Relaxed crystal structures

RaS (Fm-3m), relaxed in r2SCAN+rVV10:
{"group": "Fm-3m", "cell": {"a": 6.585}, "sites": [["Ra", "4a", 0, 0, 0], ["S", "4b", 0.5, 0.5, 0.5]]}
